Relaxed point defects in ZrO2 (P21/c)

Each is one defect in a periodic cell, named by the atoms that it adds and removes. Nearby atoms may have rearranged, and its site needn't be the most stable one. Unless it was free, the lattice is the bulk crystal's, which may come from another functional.

Te in place of one Zr atom (O48TeZr23, charge +1, atomic moments summing to 0.9 μB), loosely relaxed in r2SCAN:
72
Lattice="6.0163 -5.2254 -5.2712 6.0163 5.2254 -5.2712 3.4307 0 10.5131" pbc="T T T"
O 8.542 0.879 -7.085
Zr 10.232 -0.24 -6.785
Zr 7.309 -2.833 -6.395
Zr 7.35 2.4 -6.384
O 9.058 -1.759 -6.051
O 10.911 1.277 -5.402
O 6.251 -1.252 -5.159
O 11.399 -1.276 -5.165
O 6.262 3.977 -5.16
O 8.097 1.751 -4.45
O 8.052 -3.531 -4.423
Zr 9.847 -2.394 -4.156
Zr 9.839 2.795 -4.193
Zr 12.082 0.212 -3.764
Zr 6.913 0.222 -3.743
O 8.642 -0.887 -3.46
O 5.372 -3.885 -2.752
O 10.496 1.331 -2.777
O 5.346 1.37 -2.743
O 10.984 -1.351 -2.544
O 5.819 -1.334 -2.525
O 5.885 3.912 -2.524
O 7.669 -4.375 -1.872
O 12.825 0.884 -1.864
O 2.512 0.886 -1.815
O 7.678 0.87 -1.826
Zr 14.559 -0.196 -1.56
Zr 4.237 -0.207 -1.534
Zr 9.41 -0.22 -1.548
Zr 6.466 -2.785 -1.098
Zr 6.509 2.378 -1.095
O 8.223 -1.753 -0.845
O 3.062 -1.729 -0.807
O 8.23 3.5 -0.828
O 4.91 1.264 -0.109
O 10.07 1.269 -0.139
O 5.398 -1.279 0.105
O 10.549 -1.27 0.094
O 7.251 -3.509 0.76
O 7.249 1.732 0.801
O 12.404 1.723 0.783
Zr 8.971 -2.391 1.08
Zr 8.98 2.831 1.095
Zr 6.058 0.22 1.518
Zr 11.214 0.217 1.503
Te 0.984 0.201 1.645
O 7.772 -0.891 1.802
O 12.944 -0.895 1.829
O 2.626 -0.844 1.82
O 7.787 4.344 1.799
O 9.637 -3.881 2.472
O 4.471 1.337 2.517
O 9.644 1.339 2.492
O 4.927 -1.351 2.731
O 10.11 -1.344 2.723
O 10.118 3.884 2.728
O 6.81 0.884 3.421
Zr 8.54 -0.21 3.715
Zr 3.456 -0.231 3.778
Zr 5.632 -2.846 4.146
Zr 5.639 2.403 4.147
O 7.333 -1.709 4.438
O 7.367 3.5 4.439
O 9.15 -3.894 5.058
O 4.057 1.266 5.134
O 9.208 1.285 5.125
O 4.548 -1.271 5.374
O 6.389 1.738 6.056
Zr 8.11 -2.384 6.326
Zr 8.107 2.833 6.343
Zr 5.207 0.222 6.785
O 6.925 -0.876 7.073

Te in place of one Zr atom (O48TeZr23, charge +2), loosely relaxed in HSE06:
72
Lattice="6.0163 -5.2254 -5.2712 6.0163 5.2254 -5.2712 3.4307 0 10.5131" pbc="T T T"
O 8.583 0.908 -7.119
Zr 10.192 -0.288 -6.752
Zr 7.402 2.381 -6.403
O 9.014 -1.772 -5.983
O 10.93 1.277 -5.472
O 11.359 -1.302 -5.155
O 6.229 -1.196 -5.174
O 6.291 4.259 -4.975
O 8.132 1.712 -4.486
O 7.929 -3.704 -4.424
Zr 9.849 2.786 -4.206
Zr 9.831 -2.425 -4.135
Zr 12.086 0.207 -3.787
Zr 6.923 0.228 -3.739
O 8.607 -0.951 -3.43
O 5.493 -4 -2.933
O 10.496 1.314 -2.815
O 5.368 1.385 -2.741
O 5.785 -1.378 -2.527
O 10.974 -1.366 -2.55
O 5.948 3.961 -2.499
O 7.675 -4.402 -1.854
O 12.802 0.902 -1.903
O 2.524 0.914 -1.84
O 7.693 0.868 -1.843
Zr 9.421 -0.221 -1.56
Zr 14.536 -0.128 -1.571
Zr 4.227 -0.208 -1.541
Zr 6.496 -2.77 -1.096
Zr 6.541 2.359 -1.067
O 3.053 -1.705 -0.773
O 8.224 -1.742 -0.825
O 8.229 3.505 -0.788
O 10.082 1.268 -0.152
O 4.915 1.255 -0.104
O 5.403 -1.293 0.108
O 10.557 -1.268 0.087
O 7.257 -3.512 0.747
O 7.264 1.71 0.789
O 12.422 1.699 0.753
Zr 8.972 -2.384 1.073
Zr 8.974 2.838 1.117
Zr 6.057 0.214 1.52
Zr 11.22 0.214 1.486
Te 0.972 0.117 1.743
O 7.765 -0.899 1.822
O 7.773 4.341 1.814
O 2.562 -0.909 1.872
O 12.934 -0.942 1.893
O 9.653 -3.884 2.428
O 4.468 1.316 2.515
O 9.682 1.331 2.477
O 4.897 -1.357 2.735
O 10.097 -1.34 2.717
O 10.092 3.888 2.799
O 6.83 0.926 3.393
Zr 8.537 -0.186 3.702
Zr 3.473 -0.239 3.807
Zr 5.624 -2.845 4.146
Zr 10.702 -2.845 4.09
Zr 5.66 2.412 4.147
O 7.281 -1.643 4.453
O 7.423 3.529 4.481
O 9.054 -3.756 4.916
O 4.097 1.272 5.121
O 9.237 1.372 5.115
O 4.532 -1.278 5.406
O 6.415 1.734 6.04
Zr 8.107 -2.369 6.264
Zr 8.088 2.826 6.349
Zr 5.222 0.221 6.789
O 6.909 -0.89 7.094

Te in place of one Zr atom (O48TeZr23, charge +1, atomic moments summing to 0.9 μB), loosely relaxed in HSE06:
72
Lattice="6.0163 -5.2254 -5.2712 6.0163 5.2254 -5.2712 3.4307 0 10.5131" pbc="T T T"
O 8.546 0.884 -7.094
Zr 10.228 -0.242 -6.785
Zr 7.306 -2.834 -6.395
Zr 7.354 2.402 -6.38
O 9.052 -1.757 -6.038
O 10.919 1.277 -5.408
O 6.243 -1.251 -5.156
O 11.389 -1.277 -5.161
O 6.256 3.982 -5.155
O 8.104 1.744 -4.459
O 8.05 -3.549 -4.426
Zr 9.845 -2.395 -4.156
Zr 9.838 2.791 -4.2
Zr 12.084 0.211 -3.761
Zr 6.917 0.221 -3.741
O 8.637 -0.896 -3.451
O 5.388 -3.886 -2.761
O 10.504 1.332 -2.782
O 5.356 1.37 -2.748
O 10.974 -1.351 -2.538
O 5.81 -1.335 -2.52
O 5.879 3.916 -2.515
O 7.672 -4.375 -1.883
O 12.829 0.891 -1.873
O 2.515 0.892 -1.824
O 7.682 0.875 -1.835
Zr 9.407 -0.219 -1.552
Zr 14.56 -0.192 -1.562
Zr 4.234 -0.206 -1.537
Zr 6.465 -2.782 -1.093
Zr 6.513 2.379 -1.094
O 3.061 -1.726 -0.798
O 8.217 -1.749 -0.836
O 8.228 3.506 -0.819
O 4.919 1.266 -0.114
O 10.078 1.269 -0.142
O 5.392 -1.28 0.109
O 10.541 -1.269 0.097
O 7.255 -3.515 0.75
O 7.254 1.729 0.79
O 12.408 1.718 0.775
Zr 8.969 -2.391 1.077
Zr 8.979 2.834 1.094
Zr 6.061 0.222 1.519
Zr 11.216 0.216 1.506
Te 0.979 0.194 1.652
O 2.615 -0.852 1.832
O 7.768 -0.895 1.81
O 12.941 -0.901 1.84
O 7.781 4.339 1.808
O 9.646 -3.881 2.463
O 4.479 1.335 2.512
O 9.653 1.34 2.488
O 4.917 -1.352 2.733
O 10.1 -1.343 2.727
O 10.11 3.883 2.734
O 6.816 0.891 3.411
Zr 8.537 -0.209 3.714
Zr 3.461 -0.232 3.781
Zr 5.633 -2.846 4.15
Zr 5.642 2.403 4.15
O 7.326 -1.702 4.445
O 7.363 3.508 4.449
O 9.151 -3.884 5.045
O 4.067 1.267 5.13
O 9.217 1.287 5.121
O 4.541 -1.272 5.38
O 6.395 1.735 6.047
Zr 8.108 -2.385 6.318
Zr 8.108 2.836 6.34
Zr 5.21 0.222 6.786
O 6.922 -0.88 7.082

Te in place of one Zr atom (O48TeZr23), loosely relaxed in HSE06:
72
Lattice="6.0163 -5.2254 -5.2712 6.0163 5.2254 -5.2712 3.4307 0 10.5131" pbc="T T T"
O 8.508 0.857 -7.081
Zr 10.241 -0.223 -6.803
Zr 7.309 -2.822 -6.392
Zr 7.323 2.411 -6.378
O 9.055 -1.739 -6.045
O 10.911 1.275 -5.357
O 6.183 3.856 -5.275
O 6.246 -1.268 -5.145
O 11.397 -1.261 -5.14
O 8.091 -3.492 -4.429
O 8.085 1.766 -4.442
Zr 9.855 -2.363 -4.162
Zr 9.833 2.789 -4.19
Zr 6.905 0.22 -3.742
Zr 12.079 0.219 -3.737
O 8.643 -0.872 -3.448
O 5.345 1.337 -2.759
O 10.496 1.342 -2.759
O 5.297 -3.803 -2.66
O 5.829 -1.307 -2.512
O 10.96 -1.335 -2.523
O 5.775 3.837 -2.469
O 7.691 -4.336 -1.866
O 12.83 0.896 -1.862
O 2.508 0.886 -1.814
O 7.675 0.889 -1.831
Zr 14.571 -0.214 -1.552
Zr 4.231 -0.207 -1.539
Zr 9.387 -0.213 -1.539
Zr 6.433 -2.781 -1.083
Zr 6.484 2.386 -1.109
O 3.058 -1.736 -0.801
O 8.199 -1.737 -0.828
O 8.22 3.519 -0.829
O 4.914 1.273 -0.119
O 10.07 1.275 -0.134
O 5.381 -1.274 0.113
O 10.516 -1.266 0.111
O 7.246 -3.511 0.762
O 7.243 1.737 0.797
O 12.395 1.728 0.79
Zr 8.957 -2.39 1.08
Zr 8.969 2.838 1.085
Zr 6.057 0.232 1.524
Zr 11.208 0.222 1.521
Te 1.064 0.253 1.649
O 7.76 -0.891 1.812
O 12.925 -0.881 1.819
O 2.689 -0.823 1.833
O 7.777 4.337 1.816
O 9.654 -3.88 2.455
O 4.483 1.349 2.509
O 9.625 1.35 2.491
O 4.95 -1.351 2.746
O 10.084 -1.343 2.734
O 10.121 3.887 2.693
O 6.808 0.896 3.417
Zr 8.525 -0.217 3.727
Zr 3.474 -0.233 3.78
Zr 5.639 -2.847 4.16
Zr 5.631 2.412 4.16
O 7.316 -1.693 4.46
O 7.285 3.546 4.455
O 9.131 -3.858 5.013
O 9.204 1.242 5.127
O 4.059 1.267 5.133
O 4.537 -1.266 5.37
O 6.389 1.735 6.05
Zr 8.118 -2.406 6.347
Zr 8.117 2.852 6.335
Zr 5.214 0.224 6.786
O 6.924 -0.883 7.086

V in place of one Zr atom (O48VZr23, charge +1), loosely relaxed in HSE06:
72
Lattice="6.0163 -5.2254 -5.2712 6.0163 5.2254 -5.2712 3.4307 0 10.5131" pbc="T T T"
O 8.594 0.941 -7.15
Zr 10.259 -0.282 -6.801
Zr 7.407 2.376 -6.402
O 9.022 -1.734 -5.978
O 10.925 1.297 -5.459
O 6.238 -1.205 -5.166
O 11.375 -1.269 -5.109
O 6.272 4.3 -4.889
O 8.144 1.702 -4.488
O 7.971 -3.745 -4.438
Zr 9.857 2.794 -4.21
Zr 9.882 -2.38 -4.146
Zr 4.715 2.878 -4.11
Zr 6.928 0.218 -3.753
Zr 12.101 0.223 -3.76
O 8.602 -0.986 -3.408
O 5.527 -4.022 -2.904
O 5.374 1.276 -2.779
O 10.51 1.321 -2.807
O 5.795 -1.406 -2.536
O 10.982 -1.357 -2.519
O 5.742 3.78 -2.416
O 7.676 -4.397 -1.901
O 7.711 0.887 -1.864
O 12.842 0.944 -1.904
O 2.544 0.931 -1.843
Zr 4.241 -0.225 -1.554
Zr 9.411 -0.233 -1.547
Zr 14.562 -0.135 -1.523
Zr 6.494 -2.851 -1.166
Zr 6.511 2.351 -1.103
O 8.2 -1.736 -0.822
O 8.197 3.517 -0.779
O 3.033 -1.677 -0.741
O 10.088 1.273 -0.158
O 4.911 1.271 -0.128
O 5.395 -1.283 0.101
O 10.531 -1.27 0.1
O 7.278 -3.556 0.708
O 12.441 1.676 0.732
O 7.26 1.697 0.789
Zr 8.952 -2.39 1.062
Zr 8.956 2.843 1.12
Zr 6.049 0.216 1.508
Zr 11.215 0.227 1.487
V 1.106 0.223 1.611
O 7.735 -0.931 1.848
O 12.87 -0.954 1.883
O 2.456 -0.889 1.858
O 7.769 4.322 1.865
O 9.681 -3.883 2.405
O 4.461 1.322 2.483
O 9.664 1.335 2.472
O 4.858 -1.347 2.726
O 10.08 -1.33 2.72
O 10.09 3.894 2.829
O 6.833 0.942 3.384
Zr 8.519 -0.191 3.722
Zr 3.402 -0.222 3.783
Zr 10.729 -2.805 4.047
Zr 5.627 -2.827 4.152
Zr 5.681 2.414 4.173
O 7.266 -1.616 4.493
O 7.41 3.569 4.523
O 9.092 -3.714 4.894
O 4.105 1.273 5.095
O 9.247 1.373 5.107
O 4.505 -1.271 5.409
O 6.442 1.718 6.04
Zr 8.14 -2.426 6.303
Zr 5.244 0.224 6.775
O 6.89 -0.95 7.126

V in place of one Zr atom (O48VZr23, atomic moments summing to 0.9 μB), loosely relaxed in HSE06:
72
Lattice="6.0163 -5.2254 -5.2712 6.0163 5.2254 -5.2712 3.4307 0 10.5131" pbc="T T T"
O 8.559 0.91 -7.113
Zr 10.273 -0.237 -6.816
Zr 7.332 -2.846 -6.385
Zr 7.352 2.412 -6.365
O 9.052 -1.745 -6.031
O 10.937 1.282 -5.428
O 6.243 -1.263 -5.146
O 11.386 -1.272 -5.133
O 6.293 4.03 -5.089
O 8.125 1.709 -4.475
O 8.038 -3.584 -4.431
Zr 9.838 -2.391 -4.158
Zr 9.805 2.843 -4.189
Zr 6.919 0.219 -3.744
Zr 12.088 0.222 -3.746
O 8.622 -0.925 -3.427
O 5.444 -3.943 -2.818
O 5.364 1.331 -2.766
O 10.51 1.342 -2.786
O 5.809 -1.367 -2.519
O 10.968 -1.346 -2.517
O 5.803 3.866 -2.481
O 7.683 -4.331 -1.944
O 12.849 0.913 -1.866
O 2.535 0.893 -1.835
O 7.69 0.891 -1.848
Zr 4.245 -0.221 -1.546
Zr 9.399 -0.224 -1.54
Zr 14.584 -0.203 -1.52
Zr 6.483 -2.843 -1.137
Zr 6.489 2.394 -1.118
O 3.061 -1.723 -0.795
O 8.204 -1.732 -0.816
O 8.199 3.523 -0.805
O 4.91 1.274 -0.132
O 10.077 1.272 -0.145
O 5.381 -1.27 0.114
O 10.532 -1.27 0.113
O 7.278 -3.548 0.732
O 7.251 1.721 0.785
O 12.415 1.707 0.763
Zr 8.966 -2.394 1.078
Zr 8.966 2.846 1.095
Zr 6.058 0.227 1.508
Zr 11.215 0.227 1.52
V 1.027 0.308 1.579
O 2.488 -0.862 1.809
O 7.755 -0.911 1.823
O 12.91 -0.908 1.838
O 7.774 4.326 1.839
O 9.656 -3.883 2.476
O 4.484 1.339 2.489
O 9.643 1.345 2.489
O 4.879 -1.336 2.728
O 10.094 -1.342 2.742
O 10.109 3.889 2.751
O 6.818 0.894 3.41
Zr 3.369 -0.213 3.717
Zr 8.535 -0.216 3.721
Zr 5.623 -2.835 4.151
Zr 5.653 2.397 4.17
O 7.334 -1.713 4.451
O 7.371 3.526 4.474
O 9.214 -3.92 5.103
O 4.065 1.27 5.113
O 9.224 1.291 5.119
O 4.522 -1.27 5.38
O 6.409 1.729 6.046
Zr 8.131 -2.429 6.336
Zr 8.162 2.889 6.365
Zr 5.225 0.226 6.772
O 6.918 -0.907 7.083

V in place of one Zr atom (O48VZr23, charge -1, atomic moments summing to 1.9 μB), loosely relaxed in HSE06:
72
Lattice="6.0163 -5.2254 -5.2712 6.0163 5.2254 -5.2712 3.4307 0 10.5131" pbc="T T T"
O 8.533 0.882 -7.091
Zr 10.286 -0.208 -6.818
Zr 7.342 2.413 -6.361
Zr 7.359 -2.869 -6.335
O 9.073 -1.738 -6.078
O 10.939 1.269 -5.394
O 11.398 -1.27 -5.158
O 6.26 3.973 -5.154
O 6.248 -1.265 -5.141
O 8.101 -3.513 -4.467
O 8.104 1.732 -4.465
Zr 9.784 -2.418 -4.182
Zr 9.803 2.866 -4.168
Zr 6.918 0.226 -3.743
Zr 12.069 0.215 -3.745
O 8.641 -0.872 -3.446
O 5.342 -3.897 -2.751
O 5.355 1.348 -2.763
O 10.505 1.353 -2.766
O 5.824 -1.351 -2.517
O 10.964 -1.34 -2.516
O 5.818 3.884 -2.519
O 7.676 -4.323 -1.9
O 2.538 0.876 -1.845
O 7.676 0.887 -1.835
O 12.837 0.893 -1.848
Zr 4.25 -0.225 -1.542
Zr 9.397 -0.22 -1.541
Zr 14.581 -0.208 -1.528
Zr 6.489 -2.861 -1.131
Zr 6.484 2.411 -1.122
O 3.074 -1.744 -0.821
O 8.214 -1.732 -0.817
O 8.21 3.508 -0.815
O 4.928 1.269 -0.139
O 10.072 1.269 -0.136
O 5.386 -1.265 0.112
O 10.537 -1.268 0.114
O 7.263 -3.523 0.771
O 7.252 1.731 0.787
O 12.394 1.729 0.788
Zr 8.973 -2.401 1.086
Zr 8.97 2.849 1.086
Zr 6.063 0.226 1.511
Zr 11.212 0.221 1.526
V 0.916 0.224 1.594
O 2.602 -0.867 1.803
O 7.776 -0.895 1.812
O 12.923 -0.89 1.813
O 7.775 4.335 1.827
O 9.654 -3.892 2.491
O 4.504 1.346 2.494
O 9.638 1.35 2.494
O 10.1 -1.351 2.744
O 4.941 -1.335 2.741
O 10.115 3.885 2.729
O 6.825 0.888 3.417
Zr 3.354 -0.206 3.683
Zr 8.543 -0.23 3.722
Zr 5.627 -2.83 4.155
Zr 5.639 2.394 4.156
O 7.351 -1.733 4.441
O 7.351 3.514 4.451
O 9.2 -3.949 5.137
O 4.062 1.273 5.12
O 9.212 1.269 5.121
O 4.525 -1.267 5.37
O 6.401 1.734 6.046
Zr 8.15 2.879 6.346
Zr 8.14 -2.437 6.35
Zr 5.222 0.222 6.766
O 6.934 -0.894 7.067

V in place of one Zr atom (O48VZr23, charge -2, atomic moments summing to 2.7 μB), loosely relaxed in HSE06:
72
Lattice="6.0163 -5.2254 -5.2712 6.0163 5.2254 -5.2712 3.4307 0 10.5131" pbc="T T T"
O 8.511 0.862 -7.077
Zr 10.286 -0.208 -6.821
Zr 7.338 2.427 -6.363
Zr 7.351 -2.878 -6.338
O 9.076 -1.739 -6.089
O 10.945 1.252 -5.384
O 11.402 -1.275 -5.156
O 6.223 3.958 -5.215
O 6.252 -1.244 -5.147
O 8.073 -3.473 -4.468
O 8.093 1.753 -4.456
Zr 9.758 -2.424 -4.197
Zr 9.839 2.847 -4.166
Zr 6.916 0.228 -3.748
Zr 12.058 0.21 -3.748
O 8.649 -0.855 -3.452
O 5.353 1.337 -2.772
O 10.492 1.346 -2.757
O 5.278 -3.868 -2.715
O 5.845 -1.347 -2.525
O 10.958 -1.341 -2.513
O 5.796 3.837 -2.495
O 2.537 0.861 -1.846
O 7.669 0.877 -1.827
O 12.809 0.876 -1.85
O 7.712 -4.326 -1.749
Zr 4.257 -0.237 -1.553
Zr 9.397 -0.216 -1.539
Zr 14.581 -0.191 -1.545
Zr 6.488 -2.861 -1.131
Zr 6.47 2.395 -1.113
O 3.084 -1.758 -0.83
O 8.222 -1.731 -0.817
O 8.213 3.479 -0.822
O 4.918 1.256 -0.139
O 10.067 1.271 -0.131
O 5.402 -1.268 0.101
O 10.541 -1.262 0.115
O 7.236 -3.48 0.821
O 7.245 1.734 0.799
O 12.386 1.736 0.796
Zr 8.974 -2.4 1.085
Zr 8.968 2.844 1.081
Zr 6.057 0.218 1.514
Zr 11.208 0.223 1.532
V 0.97 0.138 1.727
O 2.722 -0.904 1.828
O 7.793 -0.872 1.807
O 12.922 -0.88 1.806
O 7.776 4.344 1.808
O 9.672 -3.906 2.443
O 4.501 1.342 2.491
O 9.633 1.355 2.494
O 10.093 -1.357 2.742
O 5.02 -1.348 2.744
O 10.122 3.882 2.705
O 6.831 0.901 3.412
Zr 3.375 -0.224 3.695
Zr 8.542 -0.228 3.727
Zr 5.638 2.398 4.149
Zr 5.636 -2.83 4.156
O 7.321 -1.694 4.449
O 7.328 3.533 4.443
O 9.073 -3.825 4.967
O 4.083 1.279 5.119
O 9.209 1.278 5.12
O 4.517 -1.265 5.362
O 6.414 1.737 6.04
Zr 8.164 -2.453 6.346
Zr 8.151 2.891 6.332
Zr 5.237 0.221 6.752
O 6.945 -0.896 7.063

V in place of one Zr atom (O48VZr23, charge -3), loosely relaxed in HSE06:
72
Lattice="6.0163 -5.2254 -5.2712 6.0163 5.2254 -5.2712 3.4307 0 10.5131" pbc="T T T"
O 8.485 0.823 -7.057
Zr 10.314 -0.215 -6.825
Zr 7.344 2.405 -6.375
Zr 7.383 -2.912 -6.299
O 9.092 -1.745 -6.091
O 10.951 1.254 -5.341
O 11.434 -1.269 -5.151
O 6.262 3.882 -5.238
O 6.265 -1.266 -5.143
O 8.116 -3.447 -4.464
O 8.097 1.743 -4.455
Zr 9.78 -2.41 -4.208
Zr 9.807 2.876 -4.162
Zr 4.756 -2.475 -4.146
Zr 6.923 0.221 -3.754
V 6.787 -4.944 -3.707
Zr 12.066 0.225 -3.733
O 8.665 -0.845 -3.448
O 5.37 1.334 -2.778
O 10.5 1.362 -2.745
O 5.152 -3.851 -2.624
O 5.858 -1.332 -2.512
O 10.973 -1.326 -2.502
O 5.827 3.836 -2.519
O 2.566 0.855 -1.861
O 12.842 0.907 -1.854
O 7.642 -4.329 -1.83
O 7.684 0.889 -1.833
Zr 4.264 -0.243 -1.558
Zr 9.396 -0.219 -1.534
Zr 14.605 -0.211 -1.531
Zr 6.477 -2.87 -1.131
Zr 6.472 2.404 -1.13
O 3.09 -1.769 -0.839
O 8.221 -1.728 -0.812
O 8.209 3.5 -0.817
O 4.933 1.263 -0.152
O 10.064 1.269 -0.133
O 5.39 -1.258 0.117
O 10.537 -1.266 0.125
O 7.267 -3.51 0.8
O 7.256 1.725 0.788
O 12.381 1.723 0.795
Zr 8.984 -2.409 1.093
Zr 8.976 2.852 1.076
Zr 6.061 0.226 1.514
Zr 11.217 0.216 1.549
O 2.642 -0.871 1.8
O 7.78 -0.893 1.811
O 12.908 -0.891 1.822
O 7.782 4.331 1.829
O 9.681 -3.916 2.466
O 4.508 1.351 2.487
O 9.624 1.355 2.49
O 10.087 -1.374 2.746
O 4.979 -1.335 2.745
O 10.142 3.881 2.696
O 6.836 0.902 3.41
Zr 3.318 -0.201 3.641
Zr 8.552 -0.248 3.733
Zr 5.637 -2.826 4.168
Zr 5.645 2.398 4.155
O 7.334 -1.703 4.449
O 7.319 3.553 4.457
O 9.076 -3.878 5.063
O 9.215 1.246 5.115
O 4.072 1.281 5.108
O 4.52 -1.262 5.36
O 6.417 1.739 6.035
Zr 8.177 2.92 6.338
Zr 5.252 0.216 6.749
O 6.961 -0.887 7.054
